Relaxed crystal structures

K3Ag3P2 (R-3m), relaxed in r2SCAN+rVV10:
{"group": "R-3m", "cell": {"a": 5.868, "c": 20.694}, "sites": [["K", "3a", 0, 0, 0], ["K", "6c", 0, 0, 0.4068], ["Ag", "9d", 0.5, 0, 0.5], ["P", "6c", 0, 0, 0.2524]]}

K4HgP2 (R-3m), relaxed in r2SCAN+rVV10:
{"group": "R-3m", "cell": {"a": 5.606, "c": 26.974}, "sites": [["Hg", "3a", 0, 0, 0], ["P", "6c", 0, 0, 0.0885], ["K", "6c", 0, 0, 0.2072], ["K", "6c", 0, 0, 0.3893]]}

Cs4HgP2 (R-3m), relaxed in r2SCAN+rVV10:
{"group": "R-3m", "cell": {"a": 6.138, "c": 28.127}, "sites": [["Hg", "3a", 0, 0, 0], ["P", "6c", 0, 0, 0.0849], ["Cs", "6c", 0, 0, 0.208], ["Cs", "6c", 0, 0, 0.3816]]}

Cs2HgP (R-3m), relaxed in r2SCAN+rVV10:
{"group": "R-3m", "cell": {"a": 6.15, "c": 28.481}, "sites": [["Hg", "3a", 0, 0, 0], ["Hg", "3b", 0, 0, 0.5], ["P", "6c", 0, 0, 0.0839], ["Cs", "6c", 0, 0, 0.2082], ["Cs", "6c", 0, 0, 0.374]]}

Rb2HgP (R-3m), relaxed in r2SCAN+rVV10:
{"group": "R-3m", "cell": {"a": 5.876, "c": 28.117}, "sites": [["Hg", "3a", 0, 0, 0], ["Hg", "3b", 0, 0, 0.5], ["P", "6c", 0, 0, 0.0851], ["Rb", "6c", 0, 0, 0.2078], ["Rb", "6c", 0, 0, 0.3778]]}

Rb2HgP (R-3m), relaxed in r2SCAN:
{"group": "R-3m", "cell": {"a": 5.945, "c": 28.422}, "sites": [["Hg", "3a", 0, 0, 0], ["Hg", "3b", 0, 0, 0.5], ["P", "6c", 0, 0, 0.0844], ["Rb", "6c", 0, 0, 0.2078], ["Rb", "6c", 0, 0, 0.3783]]}

Hg3P2 (R-3m), relaxed in r2SCAN+rVV10:
{"group": "R-3m", "cell": {"a": 7.032, "c": 9.358}, "sites": [["Hg", "9d", 0.5, 0, 0.5], ["P", "6c", 0, 0, 0.3085]]}

Hg3P2I2 (R-3m), relaxed in r2SCAN+rVV10:
{"group": "R-3m", "cell": {"a": 7.42, "c": 13.201}, "sites": [["Hg", "9d", 0.5, 0, 0.5], ["P", "6c", 0, 0, 0.0826], ["I", "6c", 0, 0, 0.3597]]}

Rb2HgP (R-3m), relaxed in r2SCAN+rVV10:
{"group": "R-3m", "cell": {"a": 5.904, "c": 88.252}, "sites": [["Hg", "3a", 0, 0, 0], ["Hg", "6c", 0, 0, 0.2295], ["Hg", "9d", 0.5, 0, 0.5], ["P", "6c", 0, 0, 0.0271], ["P", "6c", 0, 0, 0.2566], ["P", "6c", 0, 0, 0.2024], ["Rb", "6c", 0, 0, 0.3498], ["Rb", "6c", 0, 0, 0.2943], ["Rb", "6c", 0, 0, 0.0649], ["Rb", "6c", 0, 0, 0.4208], ["Rb", "6c", 0, 0, 0.1224], ["Rb", "6c", 0, 0, 0.4742]]}

Rb2HgP (P63/mmc), relaxed in r2SCAN+rVV10:
{"group": "P6_3/mmc", "cell": {"a": 5.865, "c": 18.655}, "sites": [["Hg", "2c", "1/3", "2/3", 0.25], ["Hg", "2d", "1/3", "2/3", 0.75], ["P", "4f", "1/3", "2/3", 0.3805], ["Rb", "4f", "1/3", "2/3", 0.5589], ["Rb", "4e", 0, 0, 0.3459]]}
